Relaxed crystal structures

Fe(SO4)(OH) (C2/c), relaxed in r2SCAN:
{"group": "C2/c", "cell": {"a": 6.892, "b": 7.893, "c": 7.379, "beta": 119.34}, "sites": [["Fe", "4c", 0.25, 0.25, 0], ["H", "4e", 0, 0.966, 0.25], ["S", "4e", 0, 0.4127, 0.25], ["O", "4e", 0, 0.8435, 0.25], ["O", "8f", 0.0285, 0.3045, 0.1023], ["O", "8f", 0.1998, 0.521, 0.3647]]}

TcO(SO4) (C2/c), relaxed in r2SCAN:
{"group": "C2/c", "cell": {"a": 6.768, "b": 8.063, "c": 7.372, "beta": 119.08}, "sites": [["Tc", "4c", 0.25, 0.25, 0], ["S", "4e", 0, 0.4181, 0.25], ["O", "4e", 0, 0.818, 0.25], ["O", "8f", 0.0226, 0.3106, 0.0989], ["O", "8f", 0.2071, 0.5196, 0.3626]]}

NaFeO(SO4) (C2/c), relaxed in r2SCAN:
{"group": "C2/c", "cell": {"a": 6.713, "b": 8.72, "c": 7.434, "beta": 122.72}, "sites": [["Fe", "4c", 0.25, 0.25, 0], ["Na", "4e", 0, 0.0753, 0.25], ["S", "4e", 0, 0.4231, 0.25], ["O", "4e", 0, 0.8178, 0.25], ["O", "8f", 0.0076, 0.3227, 0.0927], ["O", "8f", 0.2157, 0.5202, 0.3655]]}

AgFeO(SO4) (C2/c), relaxed in r2SCAN:
{"group": "C2/c", "cell": {"a": 6.88, "b": 8.77, "c": 7.467, "beta": 122.32}, "sites": [["Fe", "4c", 0.25, 0.25, 0], ["Ag", "4e", 0, 0.0734, 0.25], ["S", "4e", 0, 0.4259, 0.25], ["O", "4e", 0, 0.8159, 0.25], ["O", "8f", 0.0157, 0.3263, 0.0974], ["O", "8f", 0.2086, 0.5231, 0.3673]]}

RbFeO(SO4) (P21), relaxed in r2SCAN:
{"group": "P2_1", "cell": {"a": 4.864, "b": 5.797, "c": 10.022, "beta": 103.04}, "sites": [["Fe", "2a", -0.0271, 0.25, 0.0804], ["O", "2a", -0.0064, 0.0522, -0.0535], ["O", "2a", 0.2441, 0.1775, 0.2522], ["O", "2a", 0.6351, 0.1682, 0.1437], ["S", "2a", 0.5643, 0.1863, 0.282], ["O", "2a", 0.6617, 0.4045, 0.3479], ["O", "2a", 0.6712, -0.0136, 0.3658], ["Rb", "2a", 0.1555, 0.6962, 0.3557]]}

RbFeO(SO4) (P21), relaxed in HSE06:
{"group": "P2_1", "cell": {"a": 4.918, "b": 5.861, "c": 10.201, "beta": 103.25}, "sites": [["Fe", "2a", -0.0173, 0.25, 0.0804], ["O", "2a", -0.0081, 0.0488, -0.0502], ["O", "2a", 0.2591, 0.18, 0.2473], ["O", "2a", 0.6538, 0.1759, 0.1486], ["S", "2a", 0.5742, 0.1911, 0.2813], ["O", "2a", 0.6642, 0.406, 0.3477], ["O", "2a", 0.6778, -0.0054, 0.3642], ["Rb", "2a", 0.1601, 0.7008, 0.3564]]}

CsFeO(SO4) (P21), relaxed in r2SCAN:
{"group": "P2_1", "cell": {"a": 4.991, "b": 6.076, "c": 10.281, "beta": 102.72}, "sites": [["Fe", "2a", -0.0197, 0.25, 0.0802], ["O", "2a", 0.0006, 0.0312, -0.0329], ["O", "2a", 0.2565, 0.209, 0.2461], ["O", "2a", 0.6472, 0.1934, 0.1453], ["S", "2a", 0.5685, 0.2141, 0.2779], ["O", "2a", 0.6621, 0.4224, 0.3418], ["O", "2a", 0.6666, 0.0241, 0.3612], ["Cs", "2a", 0.1537, 0.7217, 0.347]]}

MnSO4 (Cmcm), relaxed in r2SCAN:
{"group": "Cmcm", "cell": {"a": 5.285, "b": 8.059, "c": 6.795}, "sites": [["Mn", "4a", 0, 0, 0], ["S", "4c", 0, 0.3529, 0.25], ["O", "8f", 0, 0.2533, 0.0702], ["O", "8g", 0.2304, 0.4617, 0.25]]}

RbFeO(SO4) (Pna21), relaxed in r2SCAN:
{"group": "Pna2_1", "cell": {"a": 13.322, "b": 6.602, "c": 10.517}, "sites": [["Rb", "4a", 0.3818, 0.78, 0.675], ["Rb", "4a", 0.11, 0.6923, 0.9206], ["Fe", "4a", 0.3553, 0.5016, 0.9874], ["Fe", "4a", 0.2481, 0.2595, 0.7344], ["S", "4a", 0.5062, 0.3393, 0.734], ["S", "4a", 0.175, 0.5082, 0.4822], ["O", "4a", 0.4901, 0.4764, 0.8429], ["O", "4a", 0.5235, 0.4646, 0.6184], ["O", "4a", 0.4178, 0.2088, 0.7102], ["O", "4a", 0.5936, 0.2046, 0.7606], ["O", "4a", 0.2199, 0.9654, 0.3452], ["O", "4a", 0.2359, 0.0626, 0.6085], ["O", "4a", 0.1094, 0.3306, 0.461], ["O", "4a", 0.1116, 0.6869, 0.5076], ["O", "4a", 0.2393, 0.5339, 0.3676], ["O", "4a", 0.2448, 0.4772, 0.5901]]}

RbFeO(SO4) (Pca21), relaxed in r2SCAN:
{"group": "Pca2_1", "cell": {"a": 19.577, "b": 4.861, "c": 5.821}, "sites": [["Fe", "4a", 0.7909, 0.1682, 0.25], ["O", "4a", 0.7233, 0.2218, 0.0495], ["O", "4a", 0.8769, 0.3578, 0.1775], ["O", "4a", 0.8226, 0.7986, 0.1753], ["S", "4a", 0.8918, 0.6643, 0.1874], ["O", "4a", 0.9258, 0.7292, 0.4031], ["O", "4a", 0.9324, 0.7349, 0.9864], ["Rb", "4a", 0.9279, 0.2241, 0.6958]]}
